Relaxed structures from a DFT study of Mo on Si's site at the Si core of the basal 90° Shockley partial in SiC (P63mc)

They can include metastable forms and reference structures, such as a clean host or a free molecule. Learned potentials proposed many of the starting structures, and made any amorphous part.

The defect in the dipole's cell (C448MoSi447, charge -2), relaxed in r2SCAN:
896
Lattice="19.5527 -20.1928 -1.5565 17.7566 20.1928 1.5522 0 0 12.3107" pbc="T T T"
Si 8.975 -2.386 -0.185
C 8.891 -5.502 -0.063
C 17.575 -17.965 -0.017
Si 19.362 -17.343 -0.011
C 19.453 -15.449 -0.011
Si 15.933 -14.798 -0.013
Si 21.239 -14.825 -0.012
C 15.97 -12.904 -0.012
C 21.284 -12.922 -0.013
Si 14.204 -12.278 -0.015
Si 19.511 -12.288 -0.012
Si 24.853 -12.311 -0.019
C 14.206 -10.4 -0.014
C 19.522 -10.395 -0.011
C 24.866 -10.402 -0.013
Si 12.43 -9.791 -0.016
Si 17.744 -9.765 -0.012
Si 23.084 -9.756 -0.011
Si 28.434 -9.765 -0.014
C 12.414 -7.914 -0.02
C 17.723 -7.871 -0.01
C 23.077 -7.849 -0.008
C 28.445 -7.843 -0.006
Si 8.885 -7.352 -0.036
Si 14.173 -7.282 -0.013
Si 19.493 -7.238 -0.009
Si 24.86 -7.201 -0.007
Si 30.239 -7.215 -0.01
C 14.132 -5.404 -0.008
C 19.44 -5.349 -0.007
C 24.832 -5.298 -0.002
C 30.27 -5.312 -0.008
Si 10.646 -4.887 -0.019
Si 5.408 -4.811 -0.021
Si 15.878 -4.747 -0.006
Si 21.208 -4.701 -0.008
Si 32.082 -4.691 -0.007
Si 26.626 -4.635 0.039
C 10.654 -3.055 -0.008
C 5.491 -2.925 -0.019
C 15.776 -2.856 0.002
C 21.09 -2.809 -0.01
C 32.169 -2.79 -0.011
Si 13.992 -2.254 0.004
Si 3.789 -2.237 0.011
Si 19.274 -2.195 -0.004
Si 24.68 -2.09 0.002
Si 30.376 -2.107 -0.025
C 13.786 -0.366 0.029
C 19.053 -0.311 -0.001
C 36.006 -0.303 -0.008
C 26.579 -2.732 0.106
C 4.054 -0.345 0.071
Si 5.93 0.243 0.122
Si 11.993 0.228 0.072
Si 27.178 0.512 0.424
Si 9.406 0.204 1.202
C 8.072 -3.026 1.363
Si 25.071 0.542 1.417
C 8.967 2.094 1.413
C 20.231 -17.98 1.531
Si 22.035 -17.363 1.535
C 22.119 -15.466 1.529
C 16.805 -15.431 1.525
Si 23.918 -14.852 1.522
Si 18.58 -14.809 1.526
C 13.326 -12.88 1.526
C 18.624 -12.912 1.526
C 23.954 -12.941 1.522
Si 16.855 -12.282 1.525
Si 22.178 -12.296 1.526
C 11.55 -10.407 1.524
C 16.861 -10.396 1.526
C 22.192 -10.396 1.528
C 27.541 -10.415 1.524
Si 9.774 -9.805 1.521
Si 15.085 -9.776 1.525
Si 20.41 -9.761 1.528
Si 25.761 -9.756 1.526
C 9.766 -7.939 1.51
C 15.065 -7.891 1.525
C 20.394 -7.861 1.53
C 25.764 -7.839 1.531
Si 11.532 -7.324 1.525
Si 16.827 -7.255 1.529
Si 22.171 -7.222 1.53
Si 27.554 -7.195 1.539
C 6.257 -5.454 1.516
C 11.511 -5.462 1.529
C 16.775 -5.369 1.532
C 22.123 -5.329 1.532
Si 8.03 -4.876 1.457
Si 13.245 -4.786 1.53
Si 18.532 -4.723 1.533
Si 23.9 -4.668 1.53
Si 29.389 -4.662 1.538
C 2.889 -2.869 1.541
C 13.169 -2.895 1.542
C 18.416 -2.831 1.536
C 23.783 -2.775 1.526
C 29.461 -2.771 1.541
Si 6.372 -2.357 1.526
Si 11.398 -2.311 1.527
Si 16.616 -2.215 1.543
Si 21.949 -2.168 1.531
Si 33.113 -2.17 1.528
C 1.344 -0.316 1.549
C 21.686 -0.289 1.529
C 33.35 -0.28 1.496
Si 19.897 0.329 1.54
Si 35.148 0.336 1.521
Si 29.926 0.384 1.522
C 19.72 2.223 1.544
Si 5.179 2.796 1.544
Si 10.753 2.756 1.516
Si 16.156 2.821 1.547
Si 21.468 2.866 1.539
Si 31.846 2.888 1.537
C 5.248 4.696 1.536
C 10.688 4.657 1.532
C 16.068 4.712 1.543
C 21.393 4.755 1.545
C 31.918 4.78 1.54
Si 7.055 5.306 1.509
Si 12.47 5.314 1.54
Si 17.84 5.355 1.543
Si 23.147 5.409 1.549
Si 28.423 5.455 1.54
C 7.077 7.226 1.528
C 12.445 7.223 1.542
C 17.798 7.251 1.543
C 23.115 7.291 1.546
C 28.425 7.325 1.539
Si 10.655 7.851 1.539
Si 16.014 7.869 1.544
Si 21.342 7.89 1.544
Si 26.651 7.917 1.544
C 10.66 9.765 1.544
C 16.008 9.764 1.545
C 21.328 9.769 1.542
C 26.645 9.782 1.536
Si 14.23 10.401 1.546
Si 19.558 10.398 1.544
Si 24.869 10.385 1.539
C 14.253 12.305 1.549
C 19.572 12.289 1.545
C 24.867 12.254 1.535
Si 16.039 12.931 1.548
Si 21.347 12.9 1.542
C 21.389 14.783 1.543
C 27.564 -5.287 1.554
Si 27.666 -2.101 1.608
C 11.156 -0.421 1.593
C 16.393 -0.33 1.561
Si 3.148 0.303 1.567
Si 14.574 0.285 1.585
C 3.352 2.194 1.55
C 14.382 2.177 1.551
C 30.075 2.286 1.553
C 24.897 2.399 1.552
Si 26.656 2.987 1.591
C 26.661 4.851 1.569
C 16.096 14.824 1.551
Si 17.889 15.452 1.55
C 18.004 17.347 1.556
Si 16.25 17.996 1.552
C 6.745 -0.522 1.759
C 28.169 -0.252 1.779
C 8.278 -0.527 2.472
Si 8.809 -2.357 2.906
Si 8.884 -7.339 3.045
C 8.879 -5.477 3.02
Si 10.62 -4.831 3.049
Si 24.68 -2.113 3.041
C 24.374 -0.235 3.003
C 30.817 -0.246 3.026
Si 22.546 0.359 3.048
Si 7.94 2.718 2.972
C 7.954 4.64 3.027
C 17.577 -17.963 3.063
Si 19.362 -17.341 3.067
C 19.453 -15.447 3.066
Si 15.947 -14.783 3.066
Si 21.238 -14.823 3.066
C 15.978 -12.894 3.066
C 21.283 -12.921 3.064
Si 14.207 -12.278 3.066
Si 19.51 -12.288 3.065
Si 24.854 -12.313 3.059
C 14.208 -10.401 3.065
C 19.522 -10.395 3.067
C 24.867 -10.403 3.065
Si 12.433 -9.795 3.062
Si 17.743 -9.766 3.066
Si 23.085 -9.756 3.066
Si 28.435 -9.764 3.066
C 12.42 -7.924 3.058
C 17.722 -7.872 3.067
C 23.078 -7.847 3.069
C 28.446 -7.842 3.077
Si 14.176 -7.283 3.062
Si 19.492 -7.239 3.069
Si 24.861 -7.198 3.069
Si 30.237 -7.208 3.08
C 14.136 -5.404 3.064
C 19.438 -5.35 3.072
C 24.833 -5.292 3.07
C 30.266 -5.295 3.091
Si 5.409 -4.817 3.065
Si 15.878 -4.745 3.071
Si 21.205 -4.703 3.071
Si 32.088 -4.695 3.078
Si 26.625 -4.622 3.075
C 5.496 -2.939 3.073
C 10.576 -2.935 3.057
C 15.773 -2.852 3.08
C 21.084 -2.812 3.072
C 32.185 -2.803 3.083
C 26.569 -2.696 3.077
Si 3.784 -2.247 3.081
Si 13.983 -2.247 3.087
Si 19.271 -2.196 3.076
Si 30.41 -2.107 3.077
C 13.7 -0.365 3.142
C 3.971 -0.349 3.11
C 19.048 -0.312 3.077
C 36.002 -0.301 3.072
Si 5.764 0.24 3.146
Si 0.499 0.322 3.091
Si 17.251 0.311 3.089
Si 32.558 0.359 3.054
C 6.067 2.131 3.067
C 11.662 2.119 3.087
C 17.069 2.205 3.084
C 22.346 2.25 3.082
C 32.708 2.256 3.073
C 27.523 2.379 3.14
Si 13.454 2.781 3.091
Si 18.826 2.843 3.08
Si 24.065 2.937 3.097
Si 34.478 2.869 3.074
Si 29.274 2.995 3.085
C 13.377 4.679 3.082
C 18.739 4.732 3.082
C 24.024 4.811 3.099
C 29.297 4.854 3.078
Si 9.758 5.277 3.066
Si 15.159 5.334 3.083
Si 20.501 5.375 3.082
Si 25.781 5.449 3.099
Si 31.066 5.433 3.079
C 9.758 7.204 3.076
C 15.123 7.237 3.083
C 20.461 7.266 3.082
C 25.767 7.319 3.086
Si 7.978 7.861 3.071
Si 13.335 7.858 3.083
Si 18.684 7.879 3.082
Si 23.993 7.907 3.083
Si 29.309 7.918 3.078
C 13.334 9.763 3.085
C 18.672 9.767 3.082
C 23.983 9.776 3.079
Si 11.555 10.415 3.085
Si 16.899 10.4 3.084
Si 22.212 10.393 3.08
C 11.573 12.333 3.091
C 16.919 12.298 3.086
C 22.217 12.274 3.08
Si 18.699 12.92 3.085
Si 23.991 12.87 3.073
Si 13.367 12.95 3.088
C 13.415 14.847 3.09
C 18.754 14.809 3.087
Si 20.538 15.429 3.085
Si 15.22 15.469 3.09
C 15.329 17.366 3.091
Si 18.909 17.981 3.095
Si 11.823 0.219 3.188
Si 27.876 0.566 3.454
Si 8.339 0.213 4.294
C 8.058 -3.005 4.496
Si 29.974 0.54 4.498
C 8.795 2.08 4.503
C 20.228 -17.977 4.607
Si 22.032 -17.359 4.611
C 22.118 -15.464 4.603
C 16.807 -15.431 4.604
Si 23.916 -14.85 4.597
Si 18.581 -14.809 4.606
C 13.324 -12.884 4.605
C 18.625 -12.911 4.605
C 23.953 -12.94 4.598
Si 16.857 -12.28 4.605
Si 22.177 -12.296 4.602
C 11.551 -10.406 4.601
C 16.862 -10.394 4.605
C 22.192 -10.396 4.605
C 27.539 -10.415 4.601
Si 9.775 -9.807 4.597
Si 15.085 -9.773 4.603
Si 20.41 -9.76 4.606
Si 25.761 -9.755 4.604
C 9.767 -7.941 4.583
C 15.065 -7.888 4.603
C 20.395 -7.859 4.607
C 25.763 -7.835 4.609
Si 11.53 -7.322 4.589
Si 16.827 -7.254 4.606
Si 22.173 -7.221 4.608
Si 27.548 -7.181 4.613
C 6.258 -5.46 4.597
C 11.509 -5.456 4.582
C 16.775 -5.369 4.61
C 22.127 -5.325 4.61
C 27.539 -5.255 4.624
Si 8.021 -4.867 4.556
Si 13.251 -4.797 4.604
Si 18.532 -4.723 4.611
Si 23.908 -4.666 4.608
Si 29.341 -4.6 4.616
C 2.891 -2.864 4.622
C 13.184 -2.917 4.614
C 18.415 -2.831 4.616
C 23.809 -2.764 4.601
C 29.336 -2.626 4.614
Si 11.417 -2.364 4.627
Si 6.376 -2.298 4.609
Si 16.617 -2.216 4.619
Si 21.957 -2.169 4.606
Si 33.127 -2.17 4.612
C 1.357 -0.316 4.642
C 16.407 -0.33 4.627
C 21.695 -0.289 4.591
C 33.373 -0.281 4.604
Si 14.599 0.286 4.642
Si 19.898 0.329 4.608
Si 35.158 0.338 4.615
Si 25.096 0.393 4.586
C 3.366 2.189 4.635
C 14.398 2.18 4.625
C 19.717 2.222 4.619
C 24.948 2.295 4.625
C 30.14 2.397 4.614
Si 10.683 2.683 4.6
Si 5.198 2.781 4.628
Si 16.163 2.824 4.623
Si 21.462 2.866 4.618
Si 31.888 2.935 4.617
C 10.655 4.617 4.611
C 5.255 4.686 4.616
C 16.072 4.714 4.621
C 21.39 4.755 4.621
C 26.656 4.846 4.637
C 31.94 4.812 4.616
Si 7.062 5.293 4.589
Si 12.453 5.294 4.617
Si 17.842 5.356 4.621
Si 23.14 5.42 4.626
Si 28.423 5.449 4.627
C 7.08 7.218 4.605
C 12.436 7.212 4.619
C 17.799 7.252 4.621
C 23.112 7.298 4.622
C 28.425 7.322 4.619
Si 10.653 7.852 4.616
Si 16.015 7.87 4.621
Si 21.339 7.893 4.621
Si 26.651 7.919 4.62
C 10.659 9.765 4.621
C 16.008 9.764 4.622
C 21.326 9.771 4.62
C 26.644 9.782 4.613
Si 14.231 10.404 4.623
Si 19.557 10.398 4.621
Si 24.87 10.388 4.616
C 14.254 12.308 4.626
C 19.571 12.289 4.623
C 24.868 12.26 4.611
Si 16.04 12.932 4.625
Si 21.346 12.9 4.62
C 16.097 14.825 4.627
C 21.389 14.781 4.622
Si 17.89 15.453 4.627
C 18.005 17.35 4.633
Si 16.251 17.997 4.631
Si 27.367 -2.06 4.667
C 6.593 -0.402 4.688
C 26.843 -0.232 4.748
Si 3.175 0.298 4.667
Si 26.665 2.982 4.66
C 11.026 -0.534 4.837
C 9.483 -0.554 5.513
Si 8.975 -2.386 5.971
C 17.576 -17.964 6.142
Si 19.362 -17.343 6.147
C 19.454 -15.448 6.145
Si 15.937 -14.793 6.143
Si 21.24 -14.824 6.144
C 15.975 -12.9 6.142
C 21.284 -12.921 6.143
Si 14.208 -12.274 6.142
Si 19.511 -12.288 6.144
Si 24.852 -12.311 6.136
C 14.207 -10.397 6.14
C 19.522 -10.395 6.144
C 24.866 -10.401 6.142
Si 12.431 -9.79 6.14
Si 17.743 -9.764 6.144
Si 23.084 -9.756 6.144
Si 28.434 -9.763 6.141
C 12.414 -7.913 6.135
C 17.723 -7.871 6.145
C 23.076 -7.848 6.147
C 28.445 -7.839 6.148
Si 8.885 -7.353 6.12
Si 14.174 -7.282 6.143
Si 19.493 -7.238 6.147
Si 24.859 -7.2 6.148
Si 30.237 -7.208 6.14
C 8.891 -5.502 6.092
C 14.133 -5.404 6.147
C 19.44 -5.349 6.15
C 30.266 -5.298 6.136
Si 10.646 -4.887 6.136
Si 5.408 -4.811 6.135
Si 15.878 -4.747 6.15
Si 21.208 -4.702 6.15
Si 32.081 -4.686 6.146
C 10.654 -3.055 6.147
C 5.49 -2.924 6.137
C 32.167 -2.785 6.139
Si 30.375 -2.085 6.143
C 24.255 -0.254 6.119
C 30.685 -0.201 6.088
Si 22.506 0.353 6.142
Si 32.499 0.374 6.125
C 11.689 2.12 6.143
C 32.708 2.261 6.15
Si 7.951 2.722 6.091
C 7.957 4.643 6.126
Si 9.759 5.281 6.146
Si 7.978 7.861 6.148
C 24.829 -5.296 6.153
Si 26.619 -4.629 6.18
C 15.776 -2.856 6.158
C 21.092 -2.808 6.15
C 26.553 -2.716 6.225
Si 13.992 -2.254 6.16
Si 3.788 -2.237 6.167
Si 19.274 -2.195 6.154
Si 24.652 -2.115 6.17
C 13.786 -0.366 6.184
C 4.053 -0.345 6.227
C 19.057 -0.311 6.158
C 36.008 -0.302 6.153
Si 11.993 0.228 6.227
Si 0.492 0.323 6.169
Si 17.246 0.311 6.169
C 6.098 2.14 6.184
C 17.067 2.204 6.165
C 22.342 2.25 6.152
C 27.505 2.371 6.203
Si 13.466 2.793 6.154
Si 18.827 2.841 6.161
Si 24.065 2.936 6.153
Si 34.478 2.867 6.156
Si 29.269 2.954 6.169
C 13.382 4.686 6.157
C 18.74 4.73 6.161
C 24.025 4.811 6.154
C 29.291 4.831 6.162
Si 15.162 5.338 6.158
Si 20.503 5.373 6.161
Si 31.061 5.424 6.159
Si 25.781 5.458 6.168
C 9.759 7.206 6.153
C 15.124 7.239 6.159
C 20.462 7.265 6.16
C 25.766 7.326 6.158
Si 13.335 7.858 6.157
Si 18.684 7.879 6.161
Si 23.993 7.909 6.16
Si 29.31 7.92 6.158
C 13.335 9.761 6.16
C 18.672 9.767 6.161
C 23.982 9.777 6.156
Si 11.557 10.412 6.16
Si 16.899 10.4 6.162
Si 22.211 10.393 6.158
C 11.578 12.325 6.165
C 16.919 12.298 6.164
C 22.217 12.274 6.158
Si 13.37 12.949 6.166
Si 18.699 12.921 6.163
Si 23.992 12.867 6.153
C 13.421 14.845 6.17
C 18.754 14.81 6.165
Si 20.538 15.432 6.164
Si 15.224 15.468 6.168
C 15.338 17.363 6.17
Si 18.91 17.982 6.176
Si 5.929 0.243 6.278
Si 27.179 0.539 6.447
Si 9.406 0.204 7.358
C 8.072 -3.027 7.518
Si 8.03 -4.876 7.612
C 28.227 -0.352 7.589
Si 25.11 0.545 7.597
C 8.967 2.094 7.569
C 20.229 -17.98 7.689
Si 22.034 -17.363 7.692
C 22.118 -15.467 7.685
C 16.805 -15.431 7.681
Si 23.917 -14.852 7.677
Si 18.578 -14.81 7.682
C 13.334 -12.873 7.681
C 18.624 -12.912 7.682
C 23.953 -12.941 7.677
Si 16.856 -12.282 7.681
Si 22.178 -12.296 7.681
C 11.551 -10.406 7.68
C 16.862 -10.396 7.682
C 22.192 -10.395 7.683
C 27.54 -10.414 7.679
Si 9.775 -9.807 7.677
Si 15.085 -9.776 7.681
Si 20.41 -9.761 7.684
Si 25.761 -9.755 7.682
C 9.766 -7.94 7.665
C 15.065 -7.891 7.681
C 20.394 -7.861 7.686
C 25.764 -7.837 7.686
Si 11.531 -7.325 7.68
Si 16.827 -7.255 7.684
Si 22.172 -7.222 7.686
Si 27.552 -7.189 7.692
C 6.257 -5.454 7.671
C 11.511 -5.462 7.684
C 16.776 -5.369 7.688
C 22.125 -5.329 7.689
C 27.561 -5.278 7.701
Si 13.244 -4.787 7.685
Si 18.532 -4.723 7.689
Si 23.903 -4.67 7.693
Si 29.394 -4.668 7.695
C 2.888 -2.869 7.697
C 13.169 -2.895 7.698
C 18.416 -2.831 7.693
C 23.789 -2.78 7.697
C 29.468 -2.791 7.695
Si 6.372 -2.357 7.682
Si 11.398 -2.311 7.682
Si 16.616 -2.215 7.699
Si 21.955 -2.169 7.695
Si 33.108 -2.17 7.687
Si 27.672 -2.114 7.702
C 11.156 -0.421 7.748
C 1.343 -0.316 7.707
C 16.393 -0.33 7.716
C 21.699 -0.288 7.694
C 33.35 -0.279 7.668
Si 3.148 0.303 7.724
Si 14.574 0.284 7.74
Si 19.904 0.33 7.7
Si 35.146 0.337 7.685
Si 29.898 0.409 7.704
C 3.351 2.194 7.707
C 14.382 2.177 7.707
C 19.724 2.223 7.699
C 30.095 2.306 7.687
C 24.902 2.395 7.7
Si 5.178 2.796 7.7
Si 10.752 2.756 7.671
Si 16.156 2.821 7.703
Si 21.473 2.865 7.699
Si 31.851 2.899 7.688
Si 26.649 3.026 7.736
C 5.247 4.696 7.691
C 10.688 4.658 7.687
C 16.068 4.712 7.699
C 21.396 4.753 7.7
C 31.928 4.79 7.694
C 26.658 4.881 7.705
Si 7.055 5.306 7.665
Si 12.47 5.314 7.696
Si 17.84 5.355 7.699
Si 23.151 5.407 7.704
Si 28.432 5.457 7.706
C 7.077 7.226 7.683
C 12.444 7.224 7.697
C 17.798 7.251 7.699
C 23.118 7.289 7.7
C 28.428 7.33 7.695
Si 10.655 7.852 7.694
Si 16.014 7.87 7.699
Si 21.344 7.889 7.699
Si 26.653 7.915 7.7
C 10.659 9.766 7.698
C 16.008 9.764 7.7
C 21.328 9.769 7.697
C 26.645 9.782 7.691
Si 14.23 10.402 7.701
Si 19.559 10.398 7.699
Si 24.869 10.385 7.694
C 14.254 12.306 7.704
C 19.572 12.289 7.701
C 24.867 12.254 7.69
Si 16.04 12.931 7.703
Si 21.347 12.901 7.698
C 16.097 14.824 7.706
C 21.389 14.783 7.699
Si 17.89 15.452 7.706
C 18.005 17.347 7.712
Si 16.252 17.997 7.71
C 6.745 -0.522 7.914
C 8.278 -0.527 8.627
Si 8.809 -2.357 9.061
Si 7.94 2.718 9.128
C 17.567 -17.965 9.219
Si 19.356 -17.343 9.223
C 19.45 -15.448 9.222
Si 15.94 -14.787 9.22
Si 21.236 -14.824 9.221
C 15.979 -12.897 9.221
C 21.282 -12.921 9.22
Si 14.209 -12.278 9.221
Si 19.51 -12.288 9.221
Si 24.854 -12.313 9.214
C 14.209 -10.401 9.222
C 19.521 -10.395 9.223
C 24.868 -10.403 9.22
Si 12.433 -9.795 9.218
Si 17.742 -9.766 9.222
Si 23.086 -9.755 9.222
Si 28.434 -9.764 9.221
C 12.42 -7.924 9.214
C 17.722 -7.872 9.223
C 23.08 -7.845 9.225
C 28.445 -7.842 9.23
Si 8.884 -7.34 9.2
Si 14.176 -7.283 9.218
Si 19.493 -7.239 9.225
Si 24.865 -7.195 9.226
Si 30.239 -7.215 9.234
C 8.879 -5.478 9.175
C 14.135 -5.405 9.22
C 19.439 -5.35 9.228
C 24.843 -5.287 9.228
C 30.27 -5.315 9.244
Si 5.409 -4.817 9.22
Si 10.62 -4.831 9.205
Si 15.878 -4.745 9.227
Si 21.208 -4.703 9.229
Si 32.086 -4.698 9.232
Si 26.641 -4.613 9.235
C 5.496 -2.939 9.228
C 10.576 -2.936 9.212
C 15.773 -2.852 9.235
C 21.088 -2.813 9.231
C 32.179 -2.808 9.234
C 26.606 -2.676 9.234
Si 3.783 -2.247 9.236
Si 13.983 -2.247 9.242
Si 19.274 -2.196 9.233
Si 24.71 -2.105 9.212
Si 30.392 -2.112 9.238
C 19.049 -0.313 9.232
C 30.772 -0.26 9.191
C 35.997 -0.301 9.233
C 24.403 -0.239 9.169
Si 0.496 0.321 9.25
Si 17.253 0.312 9.243
Si 22.57 0.36 9.22
Si 32.515 0.362 9.215
C 6.067 2.131 9.223
C 11.662 2.119 9.242
C 17.07 2.205 9.239
C 22.351 2.25 9.237
C 32.698 2.257 9.228
Si 13.454 2.781 9.246
Si 18.829 2.843 9.236
Si 34.469 2.868 9.231
Si 29.265 2.959 9.236
C 7.954 4.64 9.182
C 13.377 4.68 9.237
C 18.741 4.732 9.237
C 29.317 4.857 9.231
Si 9.758 5.277 9.221
Si 15.159 5.334 9.239
Si 20.504 5.375 9.238
Si 31.069 5.438 9.233
C 9.758 7.204 9.232
C 15.123 7.237 9.238
C 20.463 7.266 9.237
C 25.77 7.318 9.243
Si 7.978 7.861 9.226
Si 13.334 7.859 9.238
Si 18.685 7.879 9.237
Si 23.997 7.905 9.239
Si 29.314 7.917 9.235
C 13.334 9.763 9.24
C 18.672 9.767 9.238
C 23.983 9.775 9.234
Si 11.555 10.416 9.238
Si 16.899 10.4 9.239
Si 22.212 10.392 9.236
C 11.572 12.334 9.241
C 16.919 12.297 9.241
C 22.217 12.274 9.236
Si 18.699 12.92 9.24
Si 23.991 12.869 9.229
Si 13.367 12.951 9.241
C 13.414 14.847 9.242
C 18.754 14.809 9.243
Si 20.537 15.429 9.241
Si 15.219 15.47 9.244
C 15.327 17.366 9.245
C 13.7 -0.366 9.296
C 3.972 -0.349 9.266
Si 5.764 0.24 9.302
Si 11.822 0.219 9.343
C 27.517 2.509 9.259
Si 24.075 2.934 9.261
C 24.03 4.811 9.252
Si 25.788 5.445 9.257
Si 18.908 17.981 9.251
Mo 27.631 0.473 9.412
Si 8.339 0.213 10.449
Si 29.767 0.524 10.591
C 9.767 -7.942 10.738
Si 11.53 -7.323 10.744
C 11.509 -5.456 10.737
Si 8.021 -4.867 10.711
C 8.058 -3.006 10.651
C 21.694 -0.289 10.744
Si 25.213 0.409 10.728
C 8.795 2.081 10.658
Si 7.062 5.293 10.744
C 20.227 -17.978 10.761
Si 22.031 -17.36 10.765
C 22.117 -15.465 10.759
C 16.801 -15.436 10.76
Si 23.916 -14.851 10.752
Si 18.577 -14.812 10.761
C 13.323 -12.889 10.76
C 18.623 -12.913 10.761
C 23.953 -12.94 10.753
Si 16.855 -12.283 10.761
Si 22.177 -12.296 10.758
C 11.551 -10.408 10.757
C 16.861 -10.396 10.762
C 22.192 -10.396 10.76
C 27.54 -10.416 10.756
Si 9.775 -9.808 10.751
Si 15.085 -9.774 10.759
Si 20.411 -9.76 10.761
Si 25.762 -9.755 10.759
C 15.065 -7.888 10.759
C 20.396 -7.859 10.763
C 25.764 -7.837 10.765
Si 16.827 -7.255 10.762
Si 22.175 -7.219 10.764
Si 27.549 -7.183 10.77
C 6.258 -5.46 10.752
C 16.775 -5.369 10.765
C 22.132 -5.324 10.766
C 27.545 -5.261 10.785
Si 13.251 -4.798 10.759
Si 18.531 -4.724 10.766
Si 23.915 -4.661 10.766
Si 29.357 -4.627 10.775
C 2.891 -2.864 10.777
C 13.184 -2.917 10.769
C 18.415 -2.832 10.77
C 23.822 -2.763 10.759
C 29.368 -2.695 10.779
Si 11.417 -2.364 10.782
Si 6.376 -2.298 10.764
Si 16.617 -2.216 10.774
Si 21.968 -2.165 10.762
Si 33.117 -2.173 10.763
C 6.594 -0.402 10.843
C 1.358 -0.316 10.797
C 16.406 -0.33 10.78
C 33.346 -0.283 10.76
Si 3.175 0.298 10.822
Si 14.598 0.286 10.797
Si 19.9 0.329 10.763
Si 35.14 0.337 10.772
C 3.366 2.188 10.79
C 14.398 2.18 10.779
C 19.719 2.223 10.774
C 24.935 2.309 10.793
C 30.121 2.376 10.775
Si 10.683 2.683 10.755
Si 5.199 2.781 10.783
Si 16.164 2.824 10.777
Si 21.467 2.866 10.773
Si 31.861 2.923 10.769
Si 26.659 2.969 10.805
C 10.655 4.617 10.766
C 5.255 4.686 10.771
C 16.072 4.714 10.776
C 21.393 4.756 10.776
C 26.662 4.847 10.805
C 31.937 4.806 10.772
Si 12.453 5.294 10.773
Si 17.843 5.356 10.776
Si 23.145 5.418 10.78
Si 28.432 5.439 10.773
C 7.08 7.218 10.76
C 12.436 7.212 10.774
C 17.8 7.252 10.776
C 23.114 7.297 10.777
C 28.429 7.319 10.774
Si 10.653 7.852 10.771
Si 16.015 7.87 10.776
Si 21.341 7.892 10.776
Si 26.655 7.912 10.778
C 10.659 9.766 10.775
C 16.008 9.764 10.777
C 21.327 9.771 10.775
C 26.645 9.778 10.769
Si 14.23 10.404 10.778
Si 19.558 10.398 10.777
Si 24.871 10.385 10.771
C 14.252 12.308 10.78
C 19.571 12.288 10.778
C 24.868 12.258 10.767
Si 16.039 12.932 10.78
Si 21.346 12.899 10.776
C 16.095 14.825 10.782
C 21.389 14.781 10.777
Si 17.889 15.453 10.783
C 18.003 17.35 10.788
Si 16.247 17.997 10.786
Si 27.446 -2.088 10.859
C 11.026 -0.534 10.992
C 26.9 -0.341 11.131
C 9.483 -0.554 11.669
C 30.612 -0.221 12.226
Si 7.951 2.722 12.246
C 24.25 -0.235 12.253
Si 0.491 0.323 12.322
Si 17.245 0.311 12.323
Si 22.509 0.358 12.287
Si 32.454 0.365 12.27
C 6.098 2.14 12.339
C 11.689 2.12 12.298
C 17.067 2.204 12.319
C 22.337 2.253 12.31
C 32.688 2.253 12.306
Si 13.467 2.793 12.31
Si 18.827 2.841 12.315
Si 24.06 2.942 12.307
Si 29.255 2.934 12.315
Si 34.465 2.862 12.31
C 7.957 4.643 12.282
C 13.382 4.686 12.312
C 18.74 4.731 12.315
C 24.024 4.817 12.317
C 29.287 4.819 12.321
Si 9.759 5.281 12.301
Si 15.162 5.337 12.313
Si 20.503 5.374 12.315
Si 25.785 5.446 12.331
Si 31.056 5.417 12.309
C 9.759 7.206 12.309
C 15.125 7.238 12.314
C 20.462 7.265 12.315
C 25.768 7.318 12.321
Si 7.978 7.861 12.303
Si 13.336 7.857 12.312
Si 18.684 7.879 12.316
Si 23.995 7.905 12.317
Si 29.31 7.917 12.31
C 13.336 9.76 12.315
C 18.672 9.767 12.316
C 23.983 9.775 12.311
Si 11.557 10.41 12.317
Si 16.899 10.4 12.317
Si 22.212 10.392 12.313
C 11.578 12.32 12.322
C 16.919 12.298 12.319
C 22.217 12.273 12.313
Si 13.369 12.947 12.322
Si 18.699 12.921 12.318
Si 23.992 12.867 12.308
C 13.419 14.843 12.326
C 18.753 14.81 12.32
Si 20.538 15.432 12.319
Si 15.221 15.468 12.323
C 15.332 17.365 12.325
Si 18.91 17.981 12.33
C 27.496 2.344 12.378
